Relaxed structures: Fm-3m Pd(111) on P63mc AlN(11-20)

4 cells of Pd(111) on 1 of AlN(11-20), with [1-21] along [0001]; the film is strained by +4.2% and −2.5% in the plane and −0.5% along its normal. The learned potential PET-MAD placed the film on the substrate, for up to three pairs of terminations. DFT then relaxed up to 6 Å on each side of the interface, with the rest of the substrate held and the rest of the film rigid, and the same atoms of each slab alone.

The interface (Al24N24Pd24), relaxed in r2SCAN+rVV10:
72
Lattice="4.9718 0 0 0 5.3721 0 0 0 43.2" pbc="T T F"
N 3.107 0.896 6.517
N 0.623 4.478 6.518
Al 4.869 0.734 6.688
Al 2.385 4.64 6.685
N 0.591 1.79 8.038
Al 2.488 1.804 8
Al 0.001 3.568 8
N 3.077 3.582 8.036
N 3.063 0.905 9.593
Al 4.963 0.891 9.612
N 0.577 4.468 9.593
Al 2.478 4.482 9.611
N 0.582 1.79 11.146
Al 2.478 1.794 11.148
N 3.068 3.582 11.145
Al 4.963 3.579 11.147
N 3.066 0.895 12.694
Al 4.963 0.895 12.694
N 0.58 4.477 12.694
Al 2.478 4.477 12.694
N 0.58 1.791 14.245
Al 2.478 1.791 14.245
N 3.066 3.581 14.245
Al 4.963 3.581 14.245
N 3.066 0.895 15.796
Al 4.963 0.895 15.796
N 0.58 4.477 15.796
Al 2.478 4.477 15.796
N 0.58 1.791 17.346
Al 2.478 1.791 17.346
N 3.066 3.581 17.346
Al 4.963 3.581 17.346
N 3.068 0.895 18.896
Al 4.965 0.896 18.898
N 0.583 4.477 18.896
Al 2.48 4.476 18.898
Al 2.48 1.791 20.443
Al 4.966 3.581 20.443
N 0.585 1.793 20.451
N 3.071 3.579 20.451
N 3.089 0.87 21.979
Al 4.965 0.89 22.007
N 0.603 4.501 21.979
Al 2.479 4.481 22.007
N 0.652 1.857 23.445
N 3.138 3.514 23.445
Al 2.493 1.78 23.487
Al 0.007 3.591 23.487
Pd 0.557 1.92 25.545
Pd 3.043 3.449 25.546
Pd 3.082 0.706 25.624
Pd 0.596 4.663 25.624
Pd 2.166 2.034 27.819
Pd 4.652 3.333 27.819
Pd 4.685 0.658 27.874
Pd 2.199 4.71 27.874
Pd 1.28 0.673 30.078
Pd 3.753 2.013 30.058
Pd 1.267 3.353 30.058
Pd 3.766 4.693 30.078
Pd 2.856 0.669 32.28
Pd 0.37 2.012 32.28
Pd 2.856 3.355 32.28
Pd 0.37 4.698 32.28
Pd 4.436 0.67 34.48
Pd 1.951 2.013 34.48
Pd 4.436 3.356 34.48
Pd 1.951 4.699 34.48
Pd 1.038 0.67 36.714
Pd 3.524 2.013 36.714
Pd 1.038 3.356 36.714
Pd 3.524 4.699 36.714

The strained slab of Fm-3m Pd(111) alone (Pd24), relaxed in r2SCAN+rVV10:
24
Lattice="4.9718 0 0 0 5.3721 0 0 0 25.6" pbc="T T F"
Pd 3.135 0.671 7.258
Pd 0.644 2.017 7.258
Pd 3.13 3.357 7.258
Pd 0.649 4.703 7.259
Pd 4.697 0.669 9.494
Pd 2.209 2.011 9.493
Pd 4.695 3.355 9.494
Pd 2.211 4.698 9.494
Pd 1.304 0.665 11.699
Pd 3.789 2.008 11.699
Pd 1.303 3.352 11.7
Pd 3.79 4.694 11.7
Pd 2.892 0.663 13.908
Pd 0.406 2.006 13.908
Pd 2.892 3.349 13.908
Pd 0.406 4.692 13.908
Pd 4.473 0.665 16.108
Pd 1.987 2.008 16.108
Pd 4.473 3.351 16.108
Pd 1.987 4.694 16.108
Pd 1.074 0.665 18.342
Pd 3.56 2.008 18.342
Pd 1.074 3.351 18.342
Pd 3.56 4.694 18.342
